Relaxed structures from a DFT study of an adlayer of CH3CH(CH2)CH3 on Al/Rh-terminated RhAl(110)

They can include metastable forms and reference structures, such as a clean host or a free molecule. Learned potentials proposed many of the starting structures, and made any amorphous part.

A slab (Al32C20H45Rh32), relaxed in rev-vdW-DF2 with the first 32 atoms held:
129
Lattice="10.3569 0 0 -3.4523 9.7646 0 0 0 25" pbc="T T F"
Rh 0.863 1.221 6
Al 3.452 1.221 6
Rh 6.042 1.221 6
Al 8.631 1.221 6
Al 0 3.662 6
Rh 2.589 3.662 6
Al 5.178 3.662 6
Rh 7.768 3.662 6
Rh -0.863 6.103 6
Al 1.726 6.103 6
Rh 4.315 6.103 6
Al 6.905 6.103 6
Al -1.726 8.544 6
Rh 0.863 8.544 6
Al 3.452 8.544 6
Rh 6.042 8.544 6
Al 0 0 8.114
Rh 2.589 0 8.114
Al 5.178 0 8.114
Rh 7.768 0 8.114
Rh -0.863 2.441 8.114
Al 1.726 2.441 8.114
Rh 4.315 2.441 8.114
Al 6.905 2.441 8.114
Al -1.726 4.882 8.114
Rh 0.863 4.882 8.114
Al 3.452 4.882 8.114
Rh 6.042 4.882 8.114
Rh -2.589 7.324 8.114
Al 0 7.324 8.114
Rh 2.589 7.324 8.114
Al 5.179 7.324 8.114
Rh 0.879 1.205 10.187
Al 3.453 1.209 10.248
Rh 6.065 1.207 10.181
Rh 2.568 3.669 10.168
Al 5.173 3.651 10.228
Rh 7.761 3.67 10.188
Rh -0.869 6.113 10.204
Rh 4.336 6.098 10.188
Rh 6.037 8.549 10.184
Rh 0.841 8.552 10.202
Al 8.635 1.228 10.256
Al -0.001 3.666 10.256
Al 1.721 6.111 10.266
Al 6.905 6.105 10.304
Al -1.725 8.533 10.319
Al 3.449 8.549 10.261
Rh 4.287 2.439 12.201
Rh -0.846 2.45 12.24
Rh 5.951 4.795 12.322
Al 3.425 4.87 12.322
Rh 2.601 7.337 12.26
Al -3.444 9.74 12.325
Rh 2.657 0.033 12.394
Al 5.209 0.021 12.387
Rh 7.788 0.055 12.379
Al 1.729 2.433 12.374
Al 6.888 2.458 12.389
Al -1.703 4.892 12.353
Rh 0.87 4.897 12.373
Al -0.022 7.327 12.434
Rh 7.724 7.263 12.439
Al 5.172 7.357 12.352
C 6.383 3.809 14.316
C 2.181 0.758 14.429
H 6.851 2.79 14.408
C 8.056 0.292 14.549
H 1.68 1.753 14.486
H -0.781 2.991 14.513
C 1.39 4.747 14.509
C 6.88 7.212 14.509
H 2.837 7.761 14.503
H 6.535 6.181 14.563
H 5.963 7.82 14.591
H 1.377 0.07 14.72
H 8.222 1.362 14.732
H 2.113 3.938 14.726
H 7.204 4.438 14.696
H 1.929 5.682 14.714
H 4.236 5.604 14.758
H 5.558 9.585 14.821
H 4.455 3.099 14.917
H 4.156 1.28 15.1
H -0.507 5.419 15.202
H 0.529 8.496 15.226
H 6.04 0.343 15.266
C 5.232 3.757 15.35
H -1.586 7.781 15.385
C 3.267 0.786 15.526
C -0.459 3.296 15.537
C 0.229 4.654 15.5
C 3.275 8.079 15.478
C 3.523 9.576 15.52
H 4.225 7.547 15.604
C 4.569 5.083 15.668
C -2.585 7.506 15.74
H 0.216 2.513 15.914
C 0.265 9.188 16.042
H 8.162 5.368 16.131
H -3.325 9.571 16.13
H 9.004 3.305 16.181
H 5.252 5.753 16.205
H 3.689 4.926 16.309
H 2.597 7.741 16.276
H 5.955 2.08 16.545
H 2.656 2.676 16.453
C 7.212 8.615 16.637
C 2.783 1.618 16.724
C 5.741 3.146 16.66
C 7.913 6.289 16.666
H -0.508 8.72 16.664
H 1.145 9.314 16.685
C 0.73 5.009 16.914
C 7.363 0.175 16.974
H 7.821 1.171 17.047
H 6.668 3.646 16.983
H 1.101 6.045 16.956
H 1.813 1.246 17.089
H 6.254 8.276 17.056
H 1.552 4.342 17.215
H 6.975 6.113 17.215
H -1.658 6.473 17.415
H 4.631 9.213 17.372
H 5.005 3.261 17.468
H -2.472 8.807 17.488
H 6.483 0.152 17.637
H 3.496 1.563 17.56
H -0.07 4.901 17.662

A slab (Al32C20H45Rh32), relaxed in rev-vdW-DF2 with the first 32 atoms held:
129
Lattice="10.3569 0 0 -3.4523 9.7646 0 0 0 25" pbc="T T F"
Rh 0.863 1.221 6
Al 3.452 1.221 6
Rh 6.042 1.221 6
Al 8.631 1.221 6
Al 0 3.662 6
Rh 2.589 3.662 6
Al 5.178 3.662 6
Rh 7.768 3.662 6
Rh -0.863 6.103 6
Al 1.726 6.103 6
Rh 4.315 6.103 6
Al 6.905 6.103 6
Al -1.726 8.544 6
Rh 0.863 8.544 6
Al 3.452 8.544 6
Rh 6.042 8.544 6
Al 0 0 8.114
Rh 2.589 0 8.114
Al 5.178 0 8.114
Rh 7.768 0 8.114
Rh -0.863 2.441 8.114
Al 1.726 2.441 8.114
Rh 4.315 2.441 8.114
Al 6.905 2.441 8.114
Al -1.726 4.882 8.114
Rh 0.863 4.882 8.114
Al 3.452 4.882 8.114
Rh 6.042 4.882 8.114
Rh -2.589 7.324 8.114
Al 0 7.324 8.114
Rh 2.589 7.324 8.114
Al 5.179 7.324 8.114
Rh 0.872 1.221 10.197
Rh 6.061 1.204 10.186
Rh 2.586 3.662 10.188
Al 5.18 3.663 10.236
Rh 7.763 3.658 10.188
Rh -0.86 6.102 10.181
Rh 4.303 6.11 10.187
Al 6.906 6.099 10.243
Rh 6.06 8.53 10.178
Rh 0.837 8.563 10.199
Al 3.454 1.227 10.308
Al 8.63 1.213 10.265
Al -0.007 3.667 10.263
Al 1.717 6.101 10.268
Al 3.458 8.542 10.259
Al -1.719 8.556 10.305
Rh 6.036 4.903 12.229
Al 5.181 0.013 12.346
Rh 4.359 2.545 12.313
Rh 9.476 2.45 12.266
Al -0.022 7.329 12.347
Rh 2.575 7.331 12.271
Al 6.904 9.76 12.32
Al 6.876 2.407 12.394
Al 1.743 2.483 12.36
Al -1.728 4.908 12.372
Rh 0.842 4.88 12.388
Al 3.424 4.89 12.369
Al 5.19 7.337 12.373
Rh 7.743 7.298 12.354
Rh 4.319 9.741 12.364
Rh 2.612 0.043 12.457
C 5.383 2.335 14.3
H 6.409 1.891 14.356
H -0.771 2.668 14.415
H 2.542 7.651 14.393
C -2.247 7.252 14.5
C 2.117 0.796 14.579
H 1.065 1.135 14.587
H 2.732 1.707 14.635
C 0.695 5.118 14.58
H -1.174 7.431 14.646
C 4.696 9.615 14.554
H 4.765 1.503 14.671
H -2.731 8.22 14.674
H 8.422 0.887 14.791
H 3.474 4.398 14.844
H 1.595 5.701 14.807
H -0.156 5.771 14.825
H 5.603 9.021 14.759
H 5.974 4.3 14.887
H 5.549 6.298 14.923
H 1.482 3.232 15.24
H 0.634 8.732 15.209
C 5.397 3.471 15.33
H 7.788 5.242 15.271
H 6.192 0.105 15.358
C -0.632 3.106 15.438
H 3.854 7.02 15.429
C 3.064 7.773 15.379
C 0.656 3.904 15.511
C 3.589 9.193 15.526
H 8.849 3.739 15.64
C 7.615 6.288 15.577
C 4.014 3.967 15.705
C 6.14 6.505 15.828
C 2.324 0.024 15.897
H -1.806 8.935 15.907
H 3.407 3.135 16.087
H 5.984 7.556 16.106
C 0.276 9.261 16.105
H -0.645 2.268 16.151
H 2.321 7.534 16.154
H 4.429 0.316 16.326
H 7.123 2.626 16.387
H 4.055 4.732 16.492
C 6.114 3 16.605
H 5.758 5.886 16.65
H -0.92 6.587 16.777
C -2.008 6.529 16.909
H 0.866 1.199 17.044
C 0.89 4.354 16.968
H 1.764 5.017 17.047
H 0.316 8.564 16.959
C 4.047 9.417 16.983
H 7.907 0.664 17.125
C 1.909 0.861 17.118
H 5.55 2.183 17.086
H 2.551 1.745 17.25
H 6.205 3.816 17.34
H 4.826 8.699 17.278
H 0.019 4.894 17.36
H -2.342 7.473 17.369
H 1.061 3.487 17.625
H 8.129 5.72 17.624
H 3.201 9.293 17.68
H 1.998 0.251 18.033

A slab (Al32C24H54Rh32), relaxed in rev-vdW-DF2 with the first 32 atoms held:
142
Lattice="10.3569 0 0 -3.4523 9.7646 0 0 0 25" pbc="T T F"
Rh 0.863 1.221 6
Al 3.452 1.221 6
Rh 6.042 1.221 6
Al 8.631 1.221 6
Al 0 3.662 6
Rh 2.589 3.662 6
Al 5.178 3.662 6
Rh 7.768 3.662 6
Rh -0.863 6.103 6
Al 1.726 6.103 6
Rh 4.315 6.103 6
Al 6.905 6.103 6
Al -1.726 8.544 6
Rh 0.863 8.544 6
Al 3.452 8.544 6
Rh 6.042 8.544 6
Al 0 0 8.114
Rh 2.589 0 8.114
Al 5.178 0 8.114
Rh 7.768 0 8.114
Rh -0.863 2.441 8.114
Al 1.726 2.441 8.114
Rh 4.315 2.441 8.114
Al 6.905 2.441 8.114
Al -1.726 4.882 8.114
Rh 0.863 4.882 8.114
Al 3.452 4.882 8.114
Rh 6.042 4.882 8.114
Rh -2.589 7.324 8.114
Al 0 7.324 8.114
Rh 2.589 7.324 8.114
Al 5.179 7.324 8.114
Rh 0.866 1.209 10.204
Al 3.444 1.211 10.233
Rh 6.064 1.205 10.179
Rh 2.563 3.676 10.189
Al 5.189 3.661 10.216
Rh 7.79 3.657 10.182
Rh -0.886 6.123 10.217
Al 1.722 6.108 10.233
Rh 4.336 6.097 10.162
Rh 0.849 8.535 10.183
Al 3.456 8.543 10.25
Rh 6.035 8.559 10.194
Al 8.64 1.217 10.323
Al 0.004 3.671 10.309
Al 6.916 6.121 10.295
Al -1.731 8.548 10.316
Rh 4.331 2.439 12.181
Rh 2.615 7.305 12.205
Al 6.932 2.426 12.322
Rh 6.047 4.81 12.299
Al 3.5 4.899 12.328
Al 8.613 4.859 12.348
Rh 0.958 4.959 12.334
Al 5.184 7.314 12.33
Al 1.708 9.743 12.324
Rh 2.638 0.058 12.352
Rh 9.489 2.449 12.443
Al 1.701 2.455 12.354
Al -0.004 7.302 12.417
Rh -2.598 7.362 12.449
Rh 4.271 9.669 12.417
Al 6.902 9.763 12.404
H 3.431 2.713 14.32
C 5.146 5.042 14.311
C 0.385 6.114 14.31
H 4.107 4.676 14.403
H -0.451 6.85 14.374
C -0.063 9.497 14.449
H 5.499 2.554 14.479
H -0.154 5.195 14.549
H 5.068 6.115 14.511
C 3.557 9.651 14.547
H 6.728 0.931 14.642
C -0.599 1.942 14.589
H 7.206 6.255 14.629
H 0.649 8.665 14.553
H 0.075 1.073 14.651
H 7.231 2.853 14.708
C 7.258 7.335 14.712
H -1.04 9.118 14.743
H 2.627 9.072 14.66
H 8.765 1.559 14.822
H 6.237 7.728 14.757
H 2.395 4.564 14.922
H 4.889 1.073 15.027
H 2.003 1.905 14.978
H 2.1 7.191 15.032
H 8.596 4.361 15.081
C 3.057 2.128 15.184
C 6.243 2.953 15.182
H 0.665 3.546 15.205
C 3.87 0.863 15.346
C 1.411 6.421 15.417
H 4.141 7.16 15.444
H 5.504 9.384 15.43
C 5.919 4.396 15.464
H 6.862 4.941 15.539
C -0.167 2.976 15.633
C 4.458 9.291 15.742
H 1.062 0.112 15.831
C 2.22 5.202 15.797
H -1.282 7.587 15.824
C -1.279 3.942 15.977
C -2.356 7.692 16.006
H 6.238 2.343 16.09
H 3.105 2.774 16.067
H 3.175 5.494 16.233
C 4.208 7.889 16.255
C -2.616 9.084 16.548
H 8.302 3.446 16.579
H 1.694 4.603 16.552
H -0.885 4.768 16.576
H 0.283 7.877 16.649
C 0.805 6.925 16.738
C 4.029 0.542 16.844
H 7.967 1.487 16.76
H 3.261 7.86 16.81
H 1.242 1.846 16.934
C 5.289 4.495 16.868
H 5.002 7.577 16.945
H 6.696 9.192 16.855
C 7.701 0.446 16.957
C 0.312 2.414 16.991
H 4.41 3.847 16.976
H 7.795 5.698 16.98
H 1.281 9.483 17.008
H 4.999 5.517 17.134
H 0.103 6.188 17.151
C 7.693 6.76 17.199
H 3.086 0.292 17.341
H 6.654 0.413 17.29
H 4.441 1.428 17.355
H -0.449 1.772 17.452
H 1.601 7.047 17.489
H -2.016 9.259 17.452
H 6.032 4.161 17.612
H 6.677 6.929 17.579
H 0.484 3.254 17.687
H 8.316 0.097 17.804
H -1.971 7 18.023

A slab (Al32C24H54Rh32), relaxed in rev-vdW-DF2 with the first 32 atoms held:
142
Lattice="10.3569 0 0 -3.4523 9.7646 0 0 0 25" pbc="T T F"
Rh 0.863 1.221 6
Al 3.452 1.221 6
Rh 6.042 1.221 6
Al 8.631 1.221 6
Al 0 3.662 6
Rh 2.589 3.662 6
Al 5.178 3.662 6
Rh 7.768 3.662 6
Rh -0.863 6.103 6
Al 1.726 6.103 6
Rh 4.315 6.103 6
Al 6.905 6.103 6
Al -1.726 8.544 6
Rh 0.863 8.544 6
Al 3.452 8.544 6
Rh 6.042 8.544 6
Al 0 0 8.114
Rh 2.589 0 8.114
Al 5.178 0 8.114
Rh 7.768 0 8.114
Rh -0.863 2.441 8.114
Al 1.726 2.441 8.114
Rh 4.315 2.441 8.114
Al 6.905 2.441 8.114
Al -1.726 4.882 8.114
Rh 0.863 4.882 8.114
Al 3.452 4.882 8.114
Rh 6.042 4.882 8.114
Rh -2.589 7.324 8.114
Al 0 7.324 8.114
Rh 2.589 7.324 8.114
Al 5.179 7.324 8.114
Rh 0.854 1.212 10.191
Al 3.457 1.216 10.213
Rh 6.067 1.193 10.208
Al -0.014 3.655 10.247
Rh 2.583 3.668 10.157
Rh 7.768 3.658 10.185
Rh -0.891 6.124 10.196
Al 1.726 6.113 10.202
Rh 4.336 6.112 10.193
Rh 6.037 8.544 10.212
Rh 0.868 8.554 10.189
Al 8.627 1.206 10.321
Al 5.202 3.671 10.253
Al 6.904 6.111 10.338
Al 3.447 8.534 10.309
Al -1.735 8.565 10.292
Rh 4.302 2.458 12.178
Rh 0.903 4.873 12.2
Rh 2.619 0.121 12.287
Al 1.686 2.461 12.319
Al 3.492 4.866 12.291
Al 8.609 4.867 12.339
Rh 2.503 7.181 12.305
Al -0.047 7.384 12.288
Al 0.001 -0.001 12.396
Al 6.924 2.436 12.372
Rh -0.857 2.487 12.387
Al 5.149 7.308 12.394
Al 1.725 9.748 12.438
Rh 6.049 4.813 12.455
Rh -2.559 7.378 12.456
Rh 4.291 9.698 12.461
H 0.846 5.603 14.077
C 1.161 6.685 14.097
C 4.002 0.116 14.288
H 0.181 7.187 14.291
H 3.076 2.851 14.374
C -0.416 2.228 14.526
H 1.235 9.046 14.513
H -0.439 9.441 14.5
C 7.365 0.066 14.633
H 0.241 1.356 14.624
C 5.471 4.709 14.648
H -1.09 4.851 14.553
H 4.735 3.902 14.663
H 4.914 5.641 14.722
H 7.907 6.12 14.68
C 7.74 7.192 14.684
H 7.163 1.129 14.778
H 2.961 4.959 14.842
H 6.672 7.343 14.83
H 5.166 1.819 14.872
H 8.966 1.898 14.883
H 2.972 9.317 14.852
H 1.136 3.595 15.001
H 7.572 3.011 15.107
H 2.804 7.544 15.149
H 1.239 0.069 15.193
C 4.283 1.283 15.249
H 4.752 7.272 15.174
H 5.948 9.568 15.241
C 3.136 2.263 15.305
H 2.189 1.736 15.423
C 0.164 3.315 15.428
C 2.014 6.831 15.388
C -0.671 4.566 15.531
H -0.766 7.746 15.605
C 2.641 5.503 15.738
C 4.955 9.384 15.665
C -1.834 7.808 15.842
C 6.324 4.564 15.912
H 7.093 5.339 15.913
H -0.093 5.413 15.9
C 6.99 3.219 16.012
C 4.859 7.927 16.048
H 3.245 2.968 16.139
C -2.166 9.256 16.123
H 6.258 2.428 16.161
H -1.501 4.42 16.215
H 1.924 4.878 16.278
H 3.505 5.636 16.389
H 0.773 8.249 16.546
H 5.75 7.617 16.603
H -3.127 9.343 16.635
H 5.462 0.178 16.739
C 4.599 0.849 16.691
C 1.337 7.328 16.675
H 4 7.764 16.712
H -1.42 9.712 16.785
H 8.475 1.451 16.883
H 0.845 1.835 16.945
C 0.399 2.833 16.881
H 7.658 3.177 16.883
C 8.3 0.384 16.996
H 0.671 6.574 17.115
H 3.747 0.346 17.166
C 5.551 4.759 17.236
H -1.709 6.041 17.209
C -2.009 7.091 17.206
H 4.823 1.73 17.309
H 4.723 4.04 17.336
H 7.305 0.244 17.445
H -0.545 2.81 17.442
H 1.064 3.53 17.418
H 5.147 5.768 17.364
H 2.12 7.525 17.427
H 7.307 7.144 17.555
H 5.581 9.761 17.723
H -1.395 7.613 17.959
H 6.242 4.579 18.076

A slab (Al32C24H54Rh32), relaxed in rev-vdW-DF2 with the first 32 atoms held:
142
Lattice="10.3569 0 0 -3.4523 9.7646 0 0 0 25" pbc="T T F"
Rh 0.863 1.221 6
Al 3.452 1.221 6
Rh 6.042 1.221 6
Al 8.631 1.221 6
Al 0 3.662 6
Rh 2.589 3.662 6
Al 5.178 3.662 6
Rh 7.768 3.662 6
Rh -0.863 6.103 6
Al 1.726 6.103 6
Rh 4.315 6.103 6
Al 6.905 6.103 6
Al -1.726 8.544 6
Rh 0.863 8.544 6
Al 3.452 8.544 6
Rh 6.042 8.544 6
Al 0 0 8.114
Rh 2.589 0 8.114
Al 5.178 0 8.114
Rh 7.768 0 8.114
Rh -0.863 2.441 8.114
Al 1.726 2.441 8.114
Rh 4.315 2.441 8.114
Al 6.905 2.441 8.114
Al -1.726 4.882 8.114
Rh 0.863 4.882 8.114
Al 3.452 4.882 8.114
Rh 6.042 4.882 8.114
Rh -2.589 7.324 8.114
Al 0 7.324 8.114
Rh 2.589 7.324 8.114
Al 5.179 7.324 8.114
Rh 0.842 1.23 10.203
Al 3.451 1.214 10.223
Rh 6.059 1.192 10.219
Rh 2.559 3.675 10.178
Al 5.186 3.66 10.227
Rh 7.779 3.653 10.185
Rh -0.87 6.101 10.177
Al 1.728 6.117 10.228
Rh 4.33 6.104 10.162
Rh 0.858 8.556 10.22
Rh 6.039 8.553 10.191
Al 8.627 1.216 10.345
Al -0.004 3.67 10.296
Al 6.906 6.107 10.267
Al -1.726 8.561 10.259
Al 3.457 8.561 10.279
Rh 4.291 2.459 12.185
Rh 2.616 7.316 12.215
Rh 2.541 0.08 12.265
Al 6.912 2.428 12.345
Al 1.677 2.491 12.345
Rh 6.039 4.834 12.311
Al 3.488 4.907 12.314
Al 8.623 4.867 12.332
Rh 0.962 4.973 12.337
Rh -2.587 7.341 12.337
Al -0.02 7.282 12.321
Al 5.182 7.319 12.35
Al 6.87 9.753 12.384
Rh -0.867 2.5 12.471
Rh 4.293 9.689 12.484
Al 5.133 0.014 12.568
H -0.555 9.368 14.231
H 3.766 2.597 14.297
C 0.598 6.034 14.286
H -0.068 6.925 14.331
H 4.281 4.466 14.433
C 5.219 5.033 14.38
C 0.527 9.638 14.374
C 7.923 6.867 14.465
H -0.066 1.18 14.632
C -0.665 2.087 14.65
H 7.413 3.105 14.572
H -1.957 5.885 14.573
H 4.915 6.069 14.583
H 6.854 6.693 14.583
H 0.984 8.673 14.624
H 6.646 0.806 14.749
H 5.736 2.543 14.744
H -0.056 5.259 14.696
H 2.884 8.843 14.729
C 3.678 9.595 14.696
H 2.492 6.95 14.793
H 8.675 1.771 14.872
H 2.504 4.347 14.934
H 6.744 8.991 14.921
H 2.26 1.934 14.959
H 1.357 0.101 15.101
C 3.317 2.126 15.202
C 6.541 3.096 15.239
H 0.736 3.53 15.342
C 1.73 6.316 15.291
C 6.088 4.505 15.529
H 5.492 7.544 15.518
C -2.717 9.083 15.547
C 4.052 0.862 15.551
H 8.736 4.539 15.614
H 6.973 5.141 15.593
C -1.988 7.759 15.612
H -0.911 7.951 15.554
H 5.107 1.114 15.697
C -0.103 2.971 15.764
C 2.395 5.051 15.764
H 8.847 0.235 15.972
H 3.354 2.848 16.021
C 4.476 9.408 16
H 6.832 2.563 16.148
H 3.374 5.268 16.192
H 3.911 7.349 16.297
C 4.822 7.96 16.275
C -1.089 3.951 16.364
H 0.851 8.008 16.388
H -3.035 9.426 16.537
H 1.799 4.57 16.552
C 1.243 7.01 16.566
H 1.266 1.536 16.76
C 3.58 0.411 16.957
C 0.427 2.192 16.985
H 8.517 3.425 16.973
H -0.557 4.639 17.036
C 5.488 4.553 16.952
H 0.45 6.417 17.041
C -2.223 7.116 16.995
H -0.855 9.696 16.964
H 4.688 3.813 17.103
H -1.688 6.172 17.114
C 7.148 0.123 17.243
H 6.803 1.162 17.186
H 5.098 5.543 17.218
H 7.071 6.92 17.173
H 2.065 7.093 17.295
H 5.314 7.859 17.253
H -0.377 1.588 17.438
H 2.817 9.253 17.421
H 0.837 9.497 17.44
H 3.518 1.3 17.605
H 6.288 4.314 17.672
H 0.765 2.906 17.756
H -1.872 7.801 17.785
H 7.796 0.042 18.132

A slab (Al32C28H63Rh32), relaxed in rev-vdW-DF2 with the first 32 atoms held:
155
Lattice="10.3569 0 0 -3.4523 9.7646 0 0 0 25" pbc="T T F"
Rh 0.863 1.221 6
Al 3.452 1.221 6
Rh 6.042 1.221 6
Al 8.631 1.221 6
Al 0 3.662 6
Rh 2.589 3.662 6
Al 5.178 3.662 6
Rh 7.768 3.662 6
Rh -0.863 6.103 6
Al 1.726 6.103 6
Rh 4.315 6.103 6
Al 6.905 6.103 6
Al -1.726 8.544 6
Rh 0.863 8.544 6
Al 3.452 8.544 6
Rh 6.042 8.544 6
Al 0 0 8.114
Rh 2.589 0 8.114
Al 5.178 0 8.114
Rh 7.768 0 8.114
Rh -0.863 2.441 8.114
Al 1.726 2.441 8.114
Rh 4.315 2.441 8.114
Al 6.905 2.441 8.114
Al -1.726 4.882 8.114
Rh 0.863 4.882 8.114
Al 3.452 4.882 8.114
Rh 6.042 4.882 8.114
Rh -2.589 7.324 8.114
Al 0 7.324 8.114
Rh 2.589 7.324 8.114
Al 5.179 7.324 8.114
Rh 0.862 1.209 10.219
Rh 6.011 1.215 10.183
Al 8.644 1.212 10.233
Al 5.16 3.646 10.248
Al 0.008 3.662 10.225
Rh 2.592 3.66 10.178
Rh 7.739 3.657 10.154
Rh -0.817 6.104 10.16
Rh 4.29 6.115 10.178
Al 6.928 6.138 10.197
Rh 0.894 8.525 10.226
Rh 6.026 8.553 10.202
Al 3.45 1.219 10.284
Al 1.718 6.135 10.343
Al 3.434 8.52 10.291
Al -1.704 8.56 10.266
Rh 9.479 2.44 12.205
Al -1.675 4.901 12.207
Rh 6.127 4.934 12.198
Rh -2.502 7.325 12.211
Rh 7.799 0.048 12.287
Al 6.871 2.419 12.291
Rh 0.809 4.843 12.332
Al 3.456 4.888 12.289
Al 5.198 7.316 12.345
Rh -0.834 9.754 12.281
Al 1.732 2.451 12.351
Rh 4.314 2.511 12.404
Al 1.736 9.744 12.386
Rh 2.655 7.281 12.521
Al 6.861 9.629 12.939
Al 0.121 7.254 13.35
C 5.688 5.802 14.143
H 9.042 3.303 14.163
H 1.53 2.84 14.348
C 1.286 3.93 14.286
H 5.77 6.905 14.316
H 7.86 6.908 14.251
C 7.902 0.477 14.388
H -1.503 5.411 14.358
H 8.863 0.944 14.546
H 4.805 1.032 14.484
H 2.237 4.398 14.541
H 4.679 5.583 14.482
H 2.676 1.023 14.591
H 6.764 2.24 14.619
C 4.309 3.112 14.639
H 4.066 4.173 14.6
H 6.95 4.153 14.608
H 2.287 9.29 14.671
H 5.381 3.087 14.804
C 8.039 5.967 14.833
H 4.498 9.211 14.753
H 0.459 1.08 14.877
H 2.264 6.009 14.907
C 2.737 6.991 14.875
C 6.775 5.164 15.005
H -2.105 9.385 15.034
C -3.128 9.757 14.988
C 5.556 0.519 15.094
H 1.932 7.692 15.061
C 6.864 1.269 15.15
C -0.945 3.311 15.22
H 0.379 8.721 15.287
C 0.282 4.162 15.412
H 0.037 5.232 15.396
C -0.181 7.785 15.412
H -1.219 8.119 15.391
H -0.703 2.28 15.476
C 2.776 1.283 15.664
C 3.507 2.581 15.848
H -1.918 6.305 15.781
H 4.756 7.148 15.761
H 8.587 3.62 15.865
H 2.727 3.331 15.953
H 6.611 7.372 16.028
H 5.125 0.37 16.082
H 1.786 1.362 16.101
C 3.718 7.082 16.091
H 3.245 0.442 16.164
H 5.477 9.551 16.26
H 3.649 4.917 16.449
C 6.558 9.476 16.361
C 6.466 4.963 16.495
H 3.564 9.198 16.536
C 7.228 1.655 16.618
H 5.678 4.225 16.612
H 8.3 1.668 16.8
H 6.843 2.649 16.846
C 0.78 3.828 16.836
H 1.166 6.88 16.832
C 6.875 8.079 16.807
H 1.234 2.84 16.886
C 0.167 7.327 16.885
H 7.361 4.595 17.018
C 3.575 5.858 16.992
H 6.161 5.87 17.009
H -2.411 7.989 16.999
C 3.51 8.25 17.043
H -1.038 5.448 17.123
H 1.496 4.557 17.216
C 4.098 2.525 17.28
H 6.788 0.982 17.36
H -0.222 1.664 17.427
H 4.889 1.782 17.404
H -0.067 3.806 17.534
H 2.602 5.896 17.497
H 0.929 9.319 17.541
C 0.015 0.608 17.561
H 2.55 8.183 17.56
H 4.464 3.481 17.667
C -0.701 6.322 17.677
H 6.347 7.81 17.735
H 1.077 0.53 17.841
H 4.329 5.867 17.792
H 4.29 8.239 17.821
H 3.273 2.222 17.95
C 0.244 8.526 17.856
H -0.75 8.979 17.993
H -1.586 6.794 18.12
H 9.786 0.259 18.43
H -0.098 5.951 18.521
H 0.581 8.183 18.849
